Relaxed crystal structures

Li2MoRuAl4 (P4/mmm), relaxed in r2SCAN:
{"group": "P4/mmm", "cell": {"a": 3.956, "c": 7.155}, "sites": [["Mo", "1a", 0, 0, 0], ["Ru", "1d", 0.5, 0.5, 0.5], ["Li", "1b", 0, 0, 0.5], ["Li", "1c", 0.5, 0.5, 0], ["Al", "4i", 0, 0.5, 0.2607]]}

LiMoAlSi (F-43m), relaxed in r2SCAN:
{"group": "F-43m", "cell": {"a": 6.045}, "sites": [["Mo", "4a", 0, 0, 0], ["Li", "4b", 0.5, 0.5, 0.5], ["Si", "4c", 0.25, 0.25, 0.25], ["Al", "4d", 0.75, 0.75, 0.75]]}

LiMoAlSi (I-4m2), relaxed in r2SCAN:
{"group": "I-4m2", "cell": {"a": 3.7, "c": 7.862}, "sites": [["Mo", "2a", 0, 0, 0], ["Li", "2b", 0, 0, 0.5], ["Si", "2c", 0, 0.5, 0.25], ["Al", "2d", 0, 0.5, 0.75]]}

LiMo2Al5 (P4/mmm), relaxed in r2SCAN:
{"group": "P4/mmm", "cell": {"a": 3.765, "c": 8.239}, "sites": [["Mo", "1a", 0, 0, 0], ["Mo", "1d", 0.5, 0.5, 0.5], ["Al", "1b", 0, 0, 0.5], ["Li", "1c", 0.5, 0.5, 0], ["Al", "4i", 0, 0.5, 0.2385]]}

LiMoCrAl5 (P4/mmm), relaxed in r2SCAN:
{"group": "P4/mmm", "cell": {"a": 3.79, "c": 8.193}, "sites": [["Cr", "1a", 0, 0, 0], ["Mo", "1d", 0.5, 0.5, 0.5], ["Al", "1b", 0, 0, 0.5], ["Li", "1c", 0.5, 0.5, 0], ["Al", "4i", 0, 0.5, 0.2415]]}

LiMoCrAl5 (P4/mmm), no spin, relaxed in r2SCAN:
{"group": "P4/mmm", "cell": {"a": 3.746, "c": 8.041}, "sites": [["Cr", "1a", 0, 0, 0], ["Mo", "1d", 0.5, 0.5, 0.5], ["Al", "1b", 0, 0, 0.5], ["Li", "1c", 0.5, 0.5, 0], ["Al", "4i", 0, 0.5, 0.2319]]}

LiMoCrAl5 (P4/mmm), relaxed in PBEsol:
{"group": "P4/mmm", "cell": {"a": 3.736, "c": 8.033}, "sites": [["Cr", "1a", 0, 0, 0], ["Mo", "1d", 0.5, 0.5, 0.5], ["Al", "1b", 0, 0, 0.5], ["Li", "1c", 0.5, 0.5, 0], ["Al", "4i", 0, 0.5, 0.2313]]}

Li2TiMoSi4 (P4/mmm), relaxed in r2SCAN:
{"group": "P4/mmm", "cell": {"a": 3.66, "c": 7.758}, "sites": [["Mo", "1a", 0, 0, 0], ["Ti", "1d", 0.5, 0.5, 0.5], ["Li", "1b", 0, 0, 0.5], ["Li", "1c", 0.5, 0.5, 0], ["Si", "4i", 0, 0.5, 0.2498]]}

Li2MoRuAl4 (Cmmm), relaxed in r2SCAN:
{"group": "Cmmm", "cell": {"a": 5.316, "b": 7.899, "c": 5.313}, "sites": [["Mo", "2a", 0, 0, 0], ["Ru", "2c", 0.5, 0, 0.5], ["Li", "2b", 0.5, 0, 0], ["Li", "2d", 0, 0, 0.5], ["Al", "8m", 0.25, 0.25, 0.2505]]}

Li2MoOsAl4 (P4/mmm), relaxed in PBEsol:
{"group": "P4/mmm", "cell": {"a": 4.012, "c": 6.947}, "sites": [["Mo", "1a", 0, 0, 0], ["Os", "1d", 0.5, 0.5, 0.5], ["Li", "1b", 0, 0, 0.5], ["Li", "1c", 0.5, 0.5, 0], ["Al", "4i", 0, 0.5, 0.262]]}

LiMoAlSi (P4/nmm), relaxed in PBEsol:
{"group": "P4/nmm", "origin": 2, "cell": {"a": 3.697, "c": 7.838}, "sites": [["Al", "2a", 0.75, 0.25, 0], ["Si", "2b", 0.75, 0.25, 0.5], ["Mo", "2c", 0.25, 0.25, 0.2659], ["Li", "2c", 0.25, 0.25, 0.7424]]}

Li2MoOsAl4 (P4/mmm), relaxed in r2SCAN:
{"group": "P4/mmm", "cell": {"a": 3.959, "c": 7.175}, "sites": [["Mo", "1a", 0, 0, 0], ["Os", "1d", 0.5, 0.5, 0.5], ["Li", "1b", 0, 0, 0.5], ["Li", "1c", 0.5, 0.5, 0], ["Al", "4i", 0, 0.5, 0.2605]]}
